Relaxed surfaces of MnNi3Ge2 (P21/m)

Miller indices refer to the conventional cell with roughly a = 5.6 Å, b = 3.8 Å, c = 7.2 Å, beta = 90.3°. A slab's termination, or an adsorbate's site, needn't be the most stable one. Unless it was free, the lattice is the bulk crystal's, which may come from another functional.

A (100) slab with H added as an adsorbate (16 Ge, 1 H, 8 Mn and 24 Ni atoms, net moment 0.5 μB), relaxed in r2SCAN with the first 24 atoms held:
49
Lattice="-7.3686 0 0 -3.6843 -7.064 0 0 0 25.4306" pbc="T T F"
Ni -8.29 -6.08 6.437
Ni -4.605 -6.08 6.437
Ge -6.448 -4.794 6.499
Ge -2.763 -4.794 6.499
Ni -8.29 -3.54 6.925
Ni -4.605 -3.54 6.925
Ge -4.605 -1.237 6.966
Ge -0.921 -1.237 6.966
Ni -10.132 -7.019 7.786
Ni -6.448 -7.019 7.786
Mn -6.448 -2.581 8.358
Mn -2.763 -2.581 8.358
Mn -8.29 -5.266 8.827
Mn -4.605 -5.266 8.827
Ni -4.605 -0.825 9.402
Ni -0.921 -0.825 9.402
Ge -10.132 -6.678 10.145
Ge -6.448 -6.678 10.145
Ge -8.29 -3.019 10.095
Ge -4.605 -3.019 10.095
Ni -6.448 -4.371 10.578
Ni -2.763 -4.371 10.578
Ni -6.448 -1.75 11.28
Ni -2.763 -1.75 11.28
Ni -8.286 -6.173 11.655
Ni -4.609 -6.173 11.655
Ni -8.287 -3.553 12.356
Ni -4.608 -3.553 12.356
Ge -2.763 -4.914 12.825
Ge -4.6 -1.242 12.781
Ge -0.926 -1.242 12.781
Ge -6.448 -4.908 12.853
Ni -2.763 -0.033 13.543
Ni -6.447 -0.04 13.553
Mn -2.763 -2.675 14.113
Mn -6.447 -2.645 14.079
Mn -8.327 -5.356 14.585
Mn -4.568 -5.356 14.585
Ni -4.588 -0.911 15.15
Ni -0.939 -0.911 15.15
Ge -10.132 -6.679 15.992
Ge -6.447 -6.73 15.981
Ni -6.448 -4.434 15.969
Ni -2.763 -4.379 16.237
Ge -8.254 -3.105 16.188
Ge -4.642 -3.105 16.192
Ni -6.448 -1.826 16.497
Ni -2.763 -1.905 16.623
H -2.759 -3.294 17.503

A (100) slab with H added as an adsorbate (16 Ge, 1 H, 8 Mn and 24 Ni atoms, net moment 0.4 μB), relaxed in r2SCAN with the first 24 atoms held:
49
Lattice="-7.3686 0 0 -3.6843 -7.064 0 0 0 25.4306" pbc="T T F"
Ni -8.29 -6.08 6.437
Ni -4.605 -6.08 6.437
Ge -6.448 -4.794 6.499
Ge -2.763 -4.794 6.499
Ni -8.29 -3.54 6.925
Ni -4.605 -3.54 6.925
Ge -4.605 -1.237 6.966
Ge -0.921 -1.237 6.966
Ni -10.132 -7.019 7.786
Ni -6.448 -7.019 7.786
Mn -6.448 -2.581 8.358
Mn -2.763 -2.581 8.358
Mn -8.29 -5.266 8.827
Mn -4.605 -5.266 8.827
Ni -4.605 -0.825 9.402
Ni -0.921 -0.825 9.402
Ge -10.132 -6.678 10.145
Ge -6.448 -6.678 10.145
Ge -8.29 -3.019 10.095
Ge -4.605 -3.019 10.095
Ni -6.448 -4.371 10.578
Ni -2.763 -4.371 10.578
Ni -6.448 -1.75 11.28
Ni -2.763 -1.75 11.28
Ni -8.292 -6.151 11.653
Ni -4.603 -6.151 11.653
Ni -8.288 -3.534 12.359
Ni -4.607 -3.534 12.359
Ge -6.448 -4.871 12.848
Ge -2.763 -4.88 12.843
Ge -4.603 -1.229 12.771
Ge -0.923 -1.229 12.771
Ni -6.448 -0.01 13.526
Ni -2.763 0 13.494
Mn -6.448 -2.619 14.123
Mn -2.763 -2.638 14.123
Mn -8.296 -5.283 14.603
Mn -4.599 -5.283 14.603
Ni -4.599 -0.868 15.1
Ni -0.928 -0.868 15.1
Ge -6.448 -6.63 15.928
Ge -10.132 -6.648 15.967
Ni -6.448 -4.306 16.045
Ni -2.763 -4.341 16.093
Ge -8.288 -3.055 16.469
Ge -4.608 -3.055 16.469
Ni -2.763 -1.788 16.47
Ni -6.448 -1.767 16.577
H -6.448 -0.553 17.548

A (100) slab with H added as an adsorbate (16 Ge, 1 H, 8 Mn and 24 Ni atoms, net moment 0.1 μB), relaxed in r2SCAN with the first 24 atoms held:
49
Lattice="-7.3686 0 0 -3.6843 -7.064 0 0 0 25.4306" pbc="T T F"
Ni -8.29 -6.08 6.437
Ni -4.605 -6.08 6.437
Ge -6.448 -4.794 6.499
Ge -2.763 -4.794 6.499
Ni -8.29 -3.54 6.925
Ni -4.605 -3.54 6.925
Ge -4.605 -1.237 6.966
Ge -0.921 -1.237 6.966
Ni -10.132 -7.019 7.786
Ni -6.448 -7.019 7.786
Mn -6.448 -2.581 8.358
Mn -2.763 -2.581 8.358
Mn -8.29 -5.266 8.827
Mn -4.605 -5.266 8.827
Ni -4.605 -0.825 9.402
Ni -0.921 -0.825 9.402
Ge -10.132 -6.678 10.145
Ge -6.448 -6.678 10.145
Ge -8.29 -3.019 10.095
Ge -4.605 -3.019 10.095
Ni -6.448 -4.371 10.578
Ni -2.763 -4.371 10.578
Ni -6.448 -1.75 11.28
Ni -2.763 -1.75 11.28
Ni -4.605 -6.176 11.644
Ni -8.29 -6.18 11.657
Ni -4.605 -3.57 12.352
Ni -8.29 -3.542 12.38
Ge -6.457 -4.913 12.832
Ge -2.753 -4.913 12.832
Ge -4.605 -1.263 12.78
Ge -0.921 -1.24 12.787
Ni -6.425 -0.035 13.537
Ni -2.786 -0.035 13.537
Mn -6.423 -2.676 14.134
Mn -2.788 -2.676 14.134
Mn -8.29 -5.253 14.626
Mn -4.605 -5.32 14.558
Ni -0.921 -0.786 15.102
Ni -4.605 -0.917 15.183
Ge -10.077 -6.683 15.964
Ge -6.502 -6.683 15.964
Ni -6.341 -4.397 16.127
Ni -2.87 -4.397 16.127
Ge -4.605 -2.942 16.356
Ni -6.677 -1.901 16.503
Ni -2.534 -1.901 16.503
H -0.921 -1.371 16.683
Ge -8.29 -3.598 16.91

A (100) slab with Cl added as an adsorbate (1 Cl, 16 Ge, 8 Mn and 24 Ni atoms, net moment 0.6 μB), relaxed in r2SCAN with the first 24 atoms held:
49
Lattice="-7.3686 0 0 -3.6843 -7.064 0 0 0 25.4306" pbc="T T F"
Ni -8.29 -6.08 6.437
Ni -4.605 -6.08 6.437
Ge -6.448 -4.794 6.499
Ge -2.763 -4.794 6.499
Ni -8.29 -3.54 6.925
Ni -4.605 -3.54 6.925
Ge -4.605 -1.237 6.966
Ge -0.921 -1.237 6.966
Ni -10.132 -7.019 7.786
Ni -6.448 -7.019 7.786
Mn -6.448 -2.581 8.358
Mn -2.763 -2.581 8.358
Mn -8.29 -5.266 8.827
Mn -4.605 -5.266 8.827
Ni -4.605 -0.825 9.402
Ni -0.921 -0.825 9.402
Ge -10.132 -6.678 10.145
Ge -6.448 -6.678 10.145
Ge -8.29 -3.019 10.095
Ge -4.605 -3.019 10.095
Ni -6.448 -4.371 10.578
Ni -2.763 -4.371 10.578
Ni -6.448 -1.75 11.28
Ni -2.763 -1.75 11.28
Ni -8.29 -6.147 11.65
Ni -4.605 -6.147 11.65
Ni -8.286 -3.531 12.362
Ni -4.609 -3.531 12.362
Ge -2.763 -4.87 12.843
Ge -4.605 -1.233 12.773
Ge -0.922 -1.233 12.773
Ge -6.448 -4.863 12.852
Ni -6.448 -0.01 13.469
Ni -2.763 -0.003 13.486
Mn -2.763 -2.63 14.119
Mn -6.448 -2.617 14.182
Mn -8.293 -5.29 14.595
Mn -4.602 -5.29 14.595
Ni -4.625 -0.859 15.111
Ni -0.902 -0.859 15.111
Ge -6.448 -6.655 15.915
Ge -10.132 -6.64 15.935
Ni -6.448 -4.342 16.057
Ni -2.763 -4.337 16.061
Ge -8.279 -3.052 16.417
Ge -4.616 -3.052 16.417
Ni -2.763 -1.795 16.465
Ni -6.448 -1.766 16.676
Cl -6.448 -0.303 18.373

A (100) slab with Cl added as an adsorbate (1 Cl, 16 Ge, 8 Mn and 24 Ni atoms, net moment 0.3 μB), relaxed in r2SCAN with the first 24 atoms held:
49
Lattice="-7.3686 0 0 -3.6843 -7.064 0 0 0 25.4306" pbc="T T F"
Ni -8.29 -6.08 6.437
Ni -4.605 -6.08 6.437
Ge -6.448 -4.794 6.499
Ge -2.763 -4.794 6.499
Ni -8.29 -3.54 6.925
Ni -4.605 -3.54 6.925
Ge -4.605 -1.237 6.966
Ge -0.921 -1.237 6.966
Ni -10.132 -7.019 7.786
Ni -6.448 -7.019 7.786
Mn -6.448 -2.581 8.358
Mn -2.763 -2.581 8.358
Mn -8.29 -5.266 8.827
Mn -4.605 -5.266 8.827
Ni -4.605 -0.825 9.402
Ni -0.921 -0.825 9.402
Ge -10.132 -6.678 10.145
Ge -6.448 -6.678 10.145
Ge -8.29 -3.019 10.095
Ge -4.605 -3.019 10.095
Ni -6.448 -4.371 10.578
Ni -2.763 -4.371 10.578
Ni -6.448 -1.75 11.28
Ni -2.763 -1.75 11.28
Ni -8.282 -6.172 11.663
Ni -4.613 -6.172 11.663
Ni -8.285 -3.545 12.361
Ni -4.61 -3.545 12.361
Ge -2.763 -4.891 12.811
Ge -4.591 -1.254 12.8
Ge -0.936 -1.254 12.8
Ge -6.448 -4.895 12.86
Ni -6.448 -0.026 13.479
Ni -2.763 -0.028 13.528
Mn -6.448 -2.63 14.116
Mn -2.763 -2.704 14.21
Mn -8.35 -5.276 14.596
Mn -4.545 -5.276 14.596
Ni -4.605 -0.849 15.148
Ni -0.921 -0.849 15.148
Ge -6.448 -6.619 15.926
Ge -10.132 -6.685 15.959
Ni -6.448 -4.325 15.997
Ge -8.306 -3.051 16.348
Ge -4.59 -3.051 16.348
Ni -2.763 -4.412 16.367
Ni -6.448 -1.812 16.521
Ni -2.763 -1.744 16.557
Cl -10.132 -5.613 18.275

A (100) slab with Cl added as an adsorbate (1 Cl, 16 Ge, 8 Mn and 24 Ni atoms, net moment 0.7 μB), relaxed in r2SCAN with the first 24 atoms held:
49
Lattice="-7.3686 0 0 -3.6843 -7.064 0 0 0 25.4306" pbc="T T F"
Ni -8.29 -6.08 6.437
Ni -4.605 -6.08 6.437
Ge -6.448 -4.794 6.499
Ge -2.763 -4.794 6.499
Ni -8.29 -3.54 6.925
Ni -4.605 -3.54 6.925
Ge -4.605 -1.237 6.966
Ge -0.921 -1.237 6.966
Ni -10.132 -7.019 7.786
Ni -6.448 -7.019 7.786
Mn -6.448 -2.581 8.358
Mn -2.763 -2.581 8.358
Mn -8.29 -5.266 8.827
Mn -4.605 -5.266 8.827
Ni -4.605 -0.825 9.402
Ni -0.921 -0.825 9.402
Ge -10.132 -6.678 10.145
Ge -6.448 -6.678 10.145
Ge -8.29 -3.019 10.095
Ge -4.605 -3.019 10.095
Ni -6.448 -4.371 10.578
Ni -2.763 -4.371 10.578
Ni -6.448 -1.75 11.28
Ni -2.763 -1.75 11.28
Ni -8.29 -6.139 11.619
Ni -4.605 -6.163 11.651
Ni -8.29 -3.549 12.368
Ni -4.605 -3.542 12.381
Ge -4.605 -1.23 12.715
Ge -6.445 -4.889 12.846
Ge -2.766 -4.889 12.846
Ge -0.921 -1.25 12.786
Ni -6.464 -0.038 13.498
Ni -2.747 -0.038 13.498
Mn -6.513 -2.63 14.15
Mn -2.697 -2.63 14.15
Mn -8.29 -5.38 14.547
Mn -4.605 -5.431 14.559
Ni -4.605 -0.926 15.014
Ni -0.921 -0.938 15.245
Ge -10.106 -6.707 15.923
Ge -6.474 -6.707 15.923
Ge -4.605 -3.217 15.925
Ni -6.561 -4.389 16.026
Ni -2.65 -4.389 16.026
Ge -8.29 -2.953 16.582
Ni -6.283 -1.809 16.705
Ni -2.928 -1.809 16.705
Cl -4.605 -1.584 18.311

A (100) slab (16 Ge, 8 Mn and 24 Ni atoms), relaxed in r2SCAN with the first 24 atoms held:
48
Lattice="-7.3686 0 0 -3.6843 -7.064 0 0 0 25.4306" pbc="T T F"
Ni -8.29 -6.08 6.437
Ni -4.605 -6.08 6.437
Ge -6.448 -4.794 6.499
Ge -2.763 -4.794 6.499
Ni -8.29 -3.54 6.925
Ni -4.605 -3.54 6.925
Ge -4.605 -1.237 6.966
Ge -0.921 -1.237 6.966
Ni -10.132 -7.019 7.786
Ni -6.448 -7.019 7.786
Mn -6.448 -2.581 8.358
Mn -2.763 -2.581 8.358
Mn -8.29 -5.266 8.827
Mn -4.605 -5.266 8.827
Ni -4.605 -0.825 9.402
Ni -0.921 -0.825 9.402
Ge -10.132 -6.678 10.145
Ge -6.448 -6.678 10.145
Ge -8.29 -3.019 10.095
Ge -4.605 -3.019 10.095
Ni -6.448 -4.371 10.578
Ni -2.763 -4.371 10.578
Ni -6.448 -1.75 11.28
Ni -2.763 -1.75 11.28
Ni -8.29 -6.167 11.653
Ni -4.605 -6.17 11.656
Ni -8.29 -3.545 12.36
Ni -4.605 -3.548 12.356
Ge -6.448 -4.898 12.838
Ge -2.763 -4.898 12.838
Ge -4.605 -1.24 12.787
Ge -0.921 -1.241 12.793
Ni -6.447 -0.027 13.532
Ni -2.764 -0.027 13.532
Mn -6.441 -2.653 14.115
Mn -2.769 -2.653 14.115
Mn -8.29 -5.32 14.582
Mn -4.605 -5.326 14.578
Ni -4.605 -0.898 15.146
Ni -0.921 -0.893 15.149
Ge -10.129 -6.674 15.962
Ge -6.45 -6.674 15.962
Ni -6.448 -4.37 16.027
Ni -2.762 -4.37 16.027
Ge -4.605 -3.104 16.414
Ge -8.29 -3.123 16.475
Ni -6.455 -1.828 16.503
Ni -2.756 -1.828 16.503
